Relaxed structures: P-6m2 ZrTe(10-11) on P-62m Pd2Ge(11-21)

3 cells of ZrTe(10-11) on 1 of Pd2Ge(11-21), with [01-1-1] along [1-213]; the film is strained by +1.7% and −5.0% in the plane and +0.2% along its normal. The learned potential PET-MAD placed the film on the substrate, for up to three pairs of terminations. DFT then relaxed up to 6 Å on each side of the interface, with the rest of the substrate held and the rest of the film rigid, and the same atoms of each slab alone.

The interface (15 Ge, 30 Pd, 15 Te and 15 Zr atoms), relaxed in r2SCAN+rVV10:
75
Lattice="7.5238 0 0 1.3411 7.4033 0 0 0 38.4" pbc="T T F"
Ge 1.754 6.913 7.552
Pd 3.287 5.077 7.762
Pd 5.591 0.021 8.125
Pd 7.864 1.909 8.125
Pd 5.079 2.944 8.192
Ge 2.545 2.882 8.552
Ge 5.58 5.43 8.556
Pd 2.719 0.235 8.652
Pd 8.149 4.775 8.654
Ge 6.204 1.598 9.934
Pd 1.607 7.089 10.058
Pd 3.791 2.05 10.545
Pd 6.17 4.051 10.55
Pd 3.403 4.923 10.505
Pd 1.003 2.395 10.886
Pd 6.337 6.848 10.884
Ge 2.419 0.101 11.177
Ge 8.336 5.048 11.179
Pd 6.172 1.619 12.421
Ge 4.568 3.539 12.365
Pd 2.18 3.987 12.922
Pd 4.553 5.968 12.922
Pd 1.794 6.861 12.878
Pd 3.408 1.388 13.309
Pd 6.891 4.298 13.309
Ge 0.812 2.014 13.544
Ge 6.739 6.964 13.544
Ge 2.926 5.506 14.741
Pd 4.54 3.574 14.896
Pd 6.359 1.397 15.201
Pd 1.564 0.512 15.394
Pd 8.084 5.957 15.394
Pd 1.774 3.334 15.631
Pd 5.269 6.253 15.63
Ge 3.831 1.437 15.935
Ge 6.769 3.892 15.935
Pd 3.104 5.295 17.261
Ge 1.529 7.182 17.454
Pd 5.348 0.29 17.597
Pd 7.627 2.195 17.599
Pd 4.92 3.119 17.819
Pd 2.51 0.609 18.075
Pd 7.823 5.044 18.076
Ge 2.379 3.132 18.181
Ge 5.363 5.622 18.181
Zr 0.667 2.334 20.232
Zr 3.568 4.74 20.199
Zr 6.454 7.167 20.231
Te 5.342 2.617 20.639
Te 2.358 0.164 20.759
Te 8.287 5.116 20.759
Zr 3.397 1.981 22.748
Zr 6.314 4.418 22.748
Zr 1.756 6.912 22.779
Te 0.587 2.319 23.212
Te 3.529 4.788 23.201
Te 6.483 7.243 23.212
Zr 6.166 1.631 25.271
Zr 1.597 4.098 25.271
Zr 4.552 6.566 25.271
Te 3.373 1.973 25.715
Te 6.328 4.441 25.715
Te 1.76 6.908 25.715
Zr 1.417 1.314 27.846
Zr 4.372 3.781 27.846
Zr 7.327 6.249 27.846
Te 6.144 1.657 28.187
Te 1.575 4.125 28.187
Te 4.53 6.593 28.187
Zr 4.065 1.143 30.073
Zr 7.02 3.611 30.073
Zr 2.451 6.079 30.073
Te 1.323 1.425 30.892
Te 4.278 3.893 30.892
Te 7.233 6.361 30.892

The strained slab of P-6m2 ZrTe(10-11) alone (15 Te and 15 Zr atoms), relaxed in r2SCAN+rVV10:
30
Lattice="7.5238 0 0 1.3411 7.4033 0 0 0 24" pbc="T T F"
Te 5.48 2.458 6.677
Te 0.911 4.926 6.678
Te 3.866 7.393 6.679
Zr 0.76 2.104 6.976
Zr 3.715 4.571 6.976
Zr 6.67 7.039 6.976
Zr 3.442 1.897 8.999
Zr 6.396 4.364 8.999
Zr 1.827 6.832 9
Te 0.645 2.241 9.717
Te 3.6 4.709 9.717
Te 6.555 7.176 9.717
Zr 6.179 1.62 11.696
Zr 1.611 4.088 11.696
Zr 4.566 6.556 11.696
Te 3.387 1.962 12.14
Te 6.342 4.43 12.14
Te 1.773 6.898 12.14
Zr 1.43 1.303 14.271
Zr 4.385 3.771 14.271
Zr 7.34 6.239 14.271
Te 6.158 1.647 14.612
Te 1.589 4.114 14.612
Te 4.544 6.582 14.612
Zr 4.079 1.133 16.498
Zr 7.034 3.6 16.498
Zr 2.465 6.068 16.498
Te 1.336 1.415 17.317
Te 4.291 3.882 17.317
Te 7.246 6.35 17.317
